Relaxed surfaces of Rb2BaPb2UO9 (P-3c1)

Miller indices refer to the conventional cell with roughly a = 6.0 Å, c = 14.8 Å. A slab's termination, or an adsorbate's site, needn't be the most stable one. Unless it was free, the lattice is the bulk crystal's, which may come from another functional.

A (10-10) slab (4 Ba, 36 O, 8 Pb, 8 Rb and 4 U atoms), relaxed in r2SCAN:
60
Lattice="6.0641 0 0 0 14.8389 0 0 0 25.9745" pbc="T T F"
O 1.225 3.623 7.838
O 4.839 11.043 7.838
Rb 0.07 6.115 8.376
Rb 5.994 13.534 8.376
Pb 6.044 2.41 8.758
Pb 0.02 9.829 8.758
O 3.213 6.138 8.93
O 2.851 13.557 8.93
O 4.425 1.237 9.078
O 1.64 8.657 9.078
O 1.459 1.168 9.67
O 4.606 8.588 9.67
Ba 2.879 3.734 10.223
Ba 3.185 11.153 10.223
U 3.032 7.383 10.349
U 3.032 14.803 10.349
O 5.556 3.729 10.354
O 0.509 11.149 10.354
O 1.449 6.167 11.083
O 4.615 13.586 11.083
O 4.419 6.194 11.453
O 1.645 13.613 11.453
O 3.207 1.248 11.871
O 2.857 8.667 11.871
Rb 6.037 1.235 12.141
Pb 6.001 4.903 12.113
Rb 0.028 8.654 12.141
Pb 0.063 12.323 12.113
O 1.647 3.691 12.598
O 4.417 11.111 12.598
O 4.679 3.728 13.376
O 1.385 11.148 13.376
Rb 3.005 6.185 13.834
Rb 3.06 13.604 13.834
Pb 2.969 2.516 13.862
Pb 3.095 9.936 13.862
O 0.175 6.172 14.103
O 5.889 13.591 14.103
O 1.387 1.226 14.522
O 4.677 8.645 14.522
O 4.481 1.253 14.892
O 1.583 8.672 14.892
U 0 0.036 15.626
O 2.523 3.69 15.621
U 0 7.456 15.626
O 3.541 11.11 15.621
Ba 5.911 3.685 15.751
Ba 0.153 11.105 15.751
O 4.491 6.251 16.305
O 1.574 13.671 16.305
O 1.392 6.182 16.896
O 4.672 13.602 16.896
O 0.181 1.282 17.045
O 5.883 8.701 17.045
Pb 3.012 5.01 17.216
Pb 3.052 12.429 17.216
Rb 3.102 1.305 17.598
Rb 2.962 8.724 17.598
O 4.257 3.796 18.136
O 1.807 11.216 18.136

A (10-12) slab (6 Ba, 54 O, 12 Pb, 12 Rb and 6 U atoms), relaxed in r2SCAN with the first 44 atoms held:
90
Lattice="6.0641 0 0 0 18.18 0 0 0 28.7596" pbc="T T F"
O 1.392 7.691 12.237
O 1.64 16.781 12.237
O 1.553 1.565 12.327
O 1.479 10.655 12.327
O 4.441 1.495 12.426
U 3.032 3.022 12.412
O 1.623 4.549 12.397
Pb 0 6.073 12.427
Pb 3.032 9.06 12.396
O 4.655 10.585 12.426
U 0 12.112 12.412
O 1.409 13.639 12.397
Pb 3.032 15.163 12.427
Pb 0 18.15 12.396
O 4.511 4.479 12.496
O 4.585 13.569 12.496
O 4.424 7.443 12.587
O 4.672 16.533 12.587
O 2.962 3.069 14.488
Rb 0 9.053 14.536
O 0.07 12.159 14.488
Rb 3.032 18.143 14.536
Rb 0 3.047 14.574
O 0.248 6.05 14.555
Ba 3.032 6.05 14.555
O 2.962 9.031 14.622
Rb 3.032 12.137 14.574
Ba 0 15.14 14.555
O 2.784 15.14 14.555
O 0.07 18.121 14.622
O 4.424 4.657 16.523
O 4.672 13.747 16.523
O 4.511 7.62 16.614
O 4.585 16.71 16.614
O 4.655 1.515 16.683
Pb 3.032 3.039 16.713
Pb 0 6.026 16.683
O 1.623 7.55 16.713
U 3.032 9.078 16.698
O 4.441 10.605 16.683
Pb 0 12.129 16.713
Pb 3.032 15.116 16.683
O 1.409 16.64 16.713
U 0 18.168 16.698
O 4.472 1.477 8.03
O 1.45 4.499 8.007
O 4.588 4.555 7.991
O 4.324 13.911 8.013
O 4.419 16.71 7.993
U 0.041 5.928 8.128
O 4.832 7.337 8.091
Pb 2.923 9.072 8.053
Pb 0.059 12.151 8.072
O 1.623 13.759 8.107
U 2.983 15.244 8.102
O 1.548 16.631 8.095
Pb 6.021 0.066 8.18
Pb 3.043 2.99 8.167
O 1.476 7.321 8.177
O 1.591 1.415 8.287
O 1.214 10.366 8.323
O 6.035 5.974 10.221
O 3.298 9.117 10.223
O 3.072 15.292 10.192
Ba 3.027 -0.001 10.295
O 3.086 2.999 10.322
Rb 6.058 2.99 10.269
Rb 3.064 6.09 10.294
Ba 6.063 9.02 10.34
Rb 3 12.131 10.267
O 5.954 12.102 10.323
Rb 6.039 15.17 10.29
O 5.828 18.144 10.27
O 1.548 10.566 16.74
O 1.623 13.499 16.743
O 1.544 1.511 16.898
O 1.459 4.399 16.872
O 5.985 0.053 18.643
Ba 3.114 12.219 18.598
Ba 0.027 3.123 18.678
O 3.064 9.177 18.669
O 5.999 5.823 18.767
O 5.853 12.09 18.808
O 3.064 14.942 18.777
Rb 3.026 6.145 18.888
Rb 6.062 9.074 18.854
Rb 0.004 15.059 18.851
Rb 3.002 17.949 18.93
O 3.381 3.162 19.084
O 2.426 2.626 19.872

A (10-12) slab (6 Ba, 54 O, 12 Pb, 12 Rb and 6 U atoms), relaxed in r2SCAN with the first 44 atoms held:
90
Lattice="6.0641 0 0 0 18.18 0 0 0 28.7596" pbc="T T F"
O 1.392 7.691 12.237
O 1.64 16.781 12.237
O 1.553 1.565 12.327
O 1.479 10.655 12.327
O 4.441 1.495 12.426
U 3.032 3.022 12.412
O 1.623 4.549 12.397
Pb 0 6.073 12.427
Pb 3.032 9.06 12.396
O 4.655 10.585 12.426
U 0 12.112 12.412
O 1.409 13.639 12.397
Pb 3.032 15.163 12.427
Pb 0 18.15 12.396
O 4.511 4.479 12.496
O 4.585 13.569 12.496
O 4.424 7.443 12.587
O 4.672 16.533 12.587
O 2.962 3.069 14.488
Rb 0 9.053 14.536
O 0.07 12.159 14.488
Rb 3.032 18.143 14.536
Rb 0 3.047 14.574
O 0.248 6.05 14.555
Ba 3.032 6.05 14.555
O 2.962 9.031 14.622
Rb 3.032 12.137 14.574
Ba 0 15.14 14.555
O 2.784 15.14 14.555
O 0.07 18.121 14.622
O 4.424 4.657 16.523
O 4.672 13.747 16.523
O 4.511 7.62 16.614
O 4.585 16.71 16.614
O 4.655 1.515 16.683
Pb 3.032 3.039 16.713
Pb 0 6.026 16.683
O 1.623 7.55 16.713
U 3.032 9.078 16.698
O 4.441 10.605 16.683
Pb 0 12.129 16.713
Pb 3.032 15.116 16.683
O 1.409 16.64 16.713
U 0 18.168 16.698
O 4.846 1.772 7.723
O 1.404 4.41 8.041
O 4.51 4.558 8.002
Pb 2.901 9.078 8.041
Pb 0.072 12.145 8.049
O 4.376 14.114 7.955
O 4.264 16.897 8.043
U 0.062 5.887 8.128
O 1.525 7.254 8.143
O 4.899 7.312 8.098
O 1.672 13.78 8.118
U 2.944 15.321 8.093
O 1.392 16.644 8.075
Pb 6.017 0.113 8.181
Pb 3.102 2.944 8.17
O 1.789 1.297 8.281
O 1.207 10.359 8.42
O 6.055 5.95 10.228
O 3.31 9.096 10.226
O 3.048 15.334 10.196
O 5.803 0.047 10.264
O 3.135 2.946 10.318
Rb 0.028 3.002 10.28
Rb 3.077 6.09 10.284
Ba 6.053 9.006 10.336
Rb 2.997 12.135 10.255
O 5.946 12.126 10.332
Rb 6.019 15.164 10.277
Ba 3.022 18.15 10.378
O 1.547 10.565 16.749
O 1.622 13.5 16.743
O 1.546 1.508 16.895
O 1.458 4.397 16.872
O 5.986 0.053 18.642
Ba 3.111 12.215 18.594
Ba 0.028 3.127 18.681
O 3.068 9.174 18.669
O 5.999 5.828 18.766
O 5.855 12.091 18.809
O 3.073 14.941 18.775
Rb 0.005 15.059 18.847
Rb 3.027 6.138 18.885
Rb 6.062 9.064 18.854
Rb 3.006 17.956 18.929
O 3.382 3.143 19.083
O 2.421 2.624 19.876

A (20-21) slab (8 Ba, 72 O, 16 Pb, 16 Rb and 8 U atoms), relaxed in r2SCAN with the first 49 atoms held:
120
Lattice="6.0641 0 0 3.0321 30.1388 0 0 0 28.623" pbc="T T F"
O 4.672 2.243 12.045
Pb 3.032 0.936 12.485
Pb 6.064 10.93 12.476
U 3.032 21.003 12.481
O 4.424 9.624 12.916
O 3.102 14.625 13.046
O 7.617 19.649 13.026
Rb 3.032 4.53 13.121
Rb 6.064 14.642 13.133
O 4.441 19.628 13.146
Ba 3.032 24.656 13.127
O 6.312 24.656 13.127
O 4.441 29.684 13.109
O 6.134 4.547 13.209
O 7.617 29.662 13.228
O 1.392 9.549 13.338
Pb 3.032 8.242 13.778
Pb 6.064 18.236 13.769
U 3.032 28.309 13.774
O 7.704 16.93 14.209
O 2.962 21.931 14.339
O 4.511 26.955 14.319
O 2.784 1.823 14.42
Ba 6.064 1.823 14.42
O 4.655 6.851 14.401
Rb 3.032 11.836 14.414
Rb 6.064 21.948 14.426
O 7.687 26.934 14.439
O 1.479 6.829 14.521
O 5.994 11.853 14.501
O 4.672 16.855 14.631
U 6.064 5.476 15.066
Pb 3.032 15.548 15.071
Pb 6.064 25.542 15.062
O 4.424 24.235 15.502
O 4.585 4.122 15.612
O 3.102 29.237 15.631
O 1.409 4.101 15.731
O 3.28 9.129 15.713
Ba 6.064 9.129 15.713
O 7.473 14.157 15.694
Rb 3.032 19.142 15.707
Rb 6.064 29.254 15.719
O 4.585 14.135 15.814
O 6.134 19.159 15.794
O 7.456 24.161 15.924
Pb 3.032 2.709 16.355
U 6.064 12.782 16.359
Pb 3.032 22.854 16.364
Rb 6.032 5.254 7.916
O 4.747 10.388 8.041
O 3.044 5.298 8.239
Pb 6.024 9.05 8.712
O 1.656 7.954 8.893
Rb 5.948 12.723 9.043
O 5.871 2.789 9.266
O 4.633 7.563 9.324
O 7.304 17.714 9.269
Ba 3.118 2.688 9.529
O 2.882 12.738 9.569
U 2.995 6.367 9.845
Pb 6.082 16.373 10.015
O 4.444 15.209 10.313
Rb 6.141 20.063 10.327
O 4.887 25.041 10.414
Rb 0.006 0.048 10.496
O 3.066 0.205 10.527
O 1.433 5.184 10.469
Ba 3.09 10.073 10.495
O 6.426 10.122 10.519
O 4.342 4.978 10.661
O 7.554 15.018 10.74
O 3.117 20.063 10.819
Pb 6.04 3.646 11.171
U 3.014 13.678 11.216
Pb 6.025 23.703 11.266
O 2.916 7.414 11.61
O 7.634 22.5 11.639
Rb 5.983 27.517 11.558
O 1.626 2.417 11.736
O 4.565 12.362 11.729
Ba 2.957 17.427 11.779
O 5.703 17.445 11.814
Rb 6.043 7.291 11.887
O 1.623 12.315 11.985
O 4.528 22.351 11.989
O 2.949 27.367 12.07
O 5.982 6.474 16.719
O 4.632 1.431 16.857
O 1.499 11.446 16.87
O 4.673 21.522 16.898
Rb 3.035 26.489 16.906
Ba 5.995 16.322 17.027
O 2.663 16.362 17.031
O 7.61 21.459 17.14
O 1.643 1.331 17.215
Rb 2.939 6.417 17.164
O 4.603 11.306 17.215
O 5.95 26.43 17.186
Pb 6.062 0.078 17.591
Pb 2.998 10.093 17.57
U 6.057 20.099 17.628
O 6.147 13.742 18.018
O 4.525 18.8 18.117
Ba 6.129 23.663 18.266
O 3.411 23.756 18.335
O 1.88 8.746 18.438
O 7.45 28.749 18.415
Rb 3.109 13.713 18.513
O 7.504 18.631 18.532
O 4.579 28.54 18.536
Pb 3.051 17.417 18.822
U 6.072 27.43 18.967
O 5.941 21.059 19.274
O 7.548 26.211 19.463
O 4.269 16.09 19.593
Rb 2.929 21.082 19.812
O 4.747 25.969 19.905
Pb 3.056 24.822 20.118
O 7.885 23.527 20.915

A (10-11) slab (6 Ba, 54 O, 12 Pb, 12 Rb and 6 U atoms), relaxed in r2SCAN with the first 42 atoms held:
90
Lattice="6.0641 0 0 3.0321 15.7408 0 0 0 31.3864" pbc="T T F"
O 7.617 13.662 12.183
U 3.032 12.236 12.499
O 4.511 10.811 12.815
Rb 3.032 2.877 12.901
O 7.687 10.771 12.929
O 6.134 2.879 12.99
Pb 6.064 9.296 13.316
O 4.424 7.935 13.535
Ba 3.032 15.734 13.737
O 5.817 15.734 13.737
O 7.456 7.792 13.939
Pb 3.032 6.43 14.158
O 4.655 4.955 14.545
O 3.102 12.847 14.484
Rb 6.064 12.85 14.573
O 1.479 4.915 14.659
U 6.064 3.49 14.975
O 4.585 2.065 15.291
O 1.409 2.025 15.405
Rb 3.032 9.871 15.376
O 5.994 9.874 15.465
Pb 3.032 0.55 15.791
O 7.704 14.929 16.01
O 3.28 6.987 16.212
Ba 6.064 6.987 16.212
O 4.672 14.786 16.415
Pb 3.032 13.425 16.634
Rb 3.032 4.103 17.049
O 5.994 4.101 16.96
O 7.473 11.95 17.02
O 4.585 11.909 17.134
U 6.064 10.484 17.45
O 7.543 9.059 17.766
O 3.102 1.127 17.94
Rb 6.064 1.125 17.852
O 4.655 9.019 17.88
Pb 3.032 7.544 18.266
O 1.392 6.183 18.486
O 2.784 13.981 18.688
Ba 6.064 13.981 18.688
O 4.424 6.04 18.89
Pb 6.064 4.678 19.109
Rb 6.036 4.475 7.902
O 3.05 4.45 8.22
O 5.865 1.793 8.801
O 4.772 9.519 8.828
Ba 3.115 1.668 9.06
O 1.623 6.911 9.288
Pb 6.024 8.079 9.295
Rb 3.038 14.61 9.567
O 6.106 14.779 9.602
O 4.608 6.518 9.654
U 2.997 5.24 9.981
Rb 5.997 11.779 10.21
O 1.453 3.935 10.4
O 4.364 3.742 10.548
O 2.961 11.633 10.645
Pb 6.041 2.326 10.824
O 1.617 1 11.171
Ba 3.097 8.863 11.205
O 6.422 8.766 11.265
O 4.631 0.836 11.466
Pb 6.063 15.136 11.666
O 2.918 5.953 11.911
Rb 6.045 5.829 12.118
O 4.433 13.743 12.083
O 1.623 3.257 19.444
Rb 3.021 11.124 19.54
O 6.114 11.058 19.466
O 4.547 3.231 19.662
U 3.01 1.737 19.932
O 1.467 0.322 20.273
Rb 6.06 8.156 20.259
O 4.49 0.302 20.43
O 2.913 8.115 20.46
Pb 3.002 14.548 20.692
O 4.6 13.204 20.995
Ba 3.099 5.128 21.11
O 6.448 5.267 21.2
O 7.661 13.08 21.297
Pb 6.034 11.753 21.566
O 2.907 2.435 21.715
O 4.409 10.147 22.117
Rb 5.965 2.332 22.172
O 7.603 9.942 22.191
U 3.023 8.759 22.413
O 4.485 7.463 22.693
Pb 6.079 5.996 23.133
O 1.687 7.202 23.097
O 4.866 4.588 23.742
